Relaxed surfaces of CdInZnCu3 (R3m)

Miller indices refer to the conventional cell with roughly a = 5.0 Å, c = 12.1 Å. A slab's termination, or an adsorbate's site, needn't be the most stable one. Unless it was free, the lattice is the bulk crystal's, which may come from another functional.

A (10-11) slab (2 Cd, 6 Cu, 2 In and 2 Zn atoms), relaxed in RPBE with the first 6 atoms held:
12
Lattice="5.1031 0 0 -2.4484 4.4774 0 0 0 21.2554" pbc="T T F"
Zn -1.159 3.713 5.788
Cu 0.074 1.497 6.093
Cu 1.376 3.694 6.093
Cd 2.661 1.448 7.528
Cu -2.365 4.428 8.058
In 0.178 2.92 8.58
Cu 1.439 0.665 10.106
Cu 2.762 2.896 10.106
Zn 3.982 0.665 10.218
Cd 0.251 2.877 12.006
Cu 2.704 1.422 12.245
In -2.249 4.359 12.784

A (10-11) slab (2 Cd, 6 Cu, 2 In and 2 Zn atoms), relaxed in RPBE with the first 6 atoms held:
12
Lattice="5.1031 0 0 -2.4484 4.4774 0 0 0 21.2554" pbc="T T F"
In -2.276 4.375 5.953
Cu 2.72 1.413 6.487
Cd 0.237 2.885 6.734
Cu 1.411 0.676 8.58
Zn 3.959 0.679 8.578
Cu 2.738 2.915 8.58
In 0.182 2.918 10.043
Cu -2.316 4.399 10.663
Cd 2.651 1.454 11.446
Cu 0.084 1.491 12.622
Cu 1.387 3.688 12.622
Zn -1.136 3.699 12.911

A (10-11) slab with H added as an adsorbate (2 Cd, 6 Cu, 1 H, 2 In and 2 Zn atoms), relaxed in RPBE with the first 6 atoms held:
13
Lattice="5.1031 0 0 -2.4484 4.4774 0 0 0 21.2554" pbc="T T F"
In -2.276 4.375 5.953
Cu 2.72 1.413 6.487
Cd 0.237 2.885 6.734
Cu 1.411 0.676 8.58
Zn 3.959 0.679 8.578
Cu 2.738 2.915 8.58
In 0.174 2.922 10.058
Cu -2.323 4.403 10.71
Cd 2.648 1.455 11.36
Cu 0.055 1.493 12.679
Cu 1.37 3.711 12.679
Zn -1.231 3.755 12.987
H 0.27 2.864 13.7

A (10-11) slab with H added as an adsorbate (2 Cd, 6 Cu, 1 H, 2 In and 2 Zn atoms), relaxed in RPBE with the first 6 atoms held:
13
Lattice="5.1031 0 0 -2.4484 4.4774 0 0 0 21.2554" pbc="T T F"
In -2.276 4.375 5.953
Cu 2.72 1.413 6.487
Cd 0.237 2.885 6.734
Cu 1.411 0.676 8.58
Zn 3.959 0.679 8.578
Cu 2.738 2.915 8.58
In 0.189 2.914 10.146
Cu -2.313 4.397 10.659
Cd 2.644 1.458 11.467
Cu 0.091 1.476 12.749
Cu 1.404 3.689 12.749
Zn -1.078 3.665 13.059
H 4.936 0.099 13.754

A (10-11) slab with H added as an adsorbate (2 Cd, 6 Cu, 1 H, 2 In and 2 Zn atoms), relaxed in RPBE with the first 6 atoms held:
13
Lattice="5.1031 0 0 -2.4484 4.4774 0 0 0 21.2554" pbc="T T F"
Zn -1.159 3.713 5.788
Cu 0.074 1.497 6.093
Cu 1.376 3.694 6.093
Cd 2.661 1.448 7.528
Cu -2.365 4.428 8.058
In 0.178 2.92 8.58
Cu 1.426 0.661 10.194
Zn 3.969 0.672 10.246
Cu 2.759 2.909 10.196
Cd 0.271 2.864 11.769
Cu 2.656 1.451 12.387
In -2.205 4.334 13.077
H 3.574 0.904 13.587

A (10-11) slab with CH3 added as an adsorbate (1 C, 2 Cd, 6 Cu, 3 H, 2 In and 2 Zn atoms), relaxed in RPBE with the first 6 atoms held:
16
Lattice="5.1031 0 0 -2.4484 4.4774 0 0 0 21.2554" pbc="T T F"
In -2.276 4.375 5.953
Cu 2.72 1.413 6.487
Cd 0.237 2.885 6.734
Cu 1.411 0.676 8.58
Zn 3.959 0.679 8.578
Cu 2.738 2.915 8.58
In 0.194 2.91 10.046
Cu -2.336 4.41 10.705
Cd 2.672 1.441 11.358
Cu 0.105 1.479 12.673
Cu 1.405 3.675 12.673
Zn -1.134 3.695 12.807
C 0.262 2.87 14.499
H 0.293 1.821 14.847
H 1.193 3.348 14.854
H -0.562 3.352 15.049

A (10-11) slab with CH3 added as an adsorbate (1 C, 2 Cd, 6 Cu, 3 H, 2 In and 2 Zn atoms), relaxed in RPBE with the first 6 atoms held:
16
Lattice="5.1031 0 0 -2.4484 4.4774 0 0 0 21.2554" pbc="T T F"
Zn -1.159 3.713 5.788
Cu 0.074 1.497 6.093
Cu 1.376 3.694 6.093
Cd 2.661 1.448 7.528
Cu -2.365 4.428 8.058
In 0.178 2.92 8.58
Cu 1.404 0.668 10.145
Cu 2.743 2.925 10.145
Zn 3.965 0.674 10.213
Cd 0.187 2.915 11.903
Cu 2.66 1.448 12.205
In -2.342 4.415 12.923
C -2.274 4.373 15.16
H -0.307 0.805 15.54
H 2.291 3.484 15.513
H -1.226 4.335 15.485
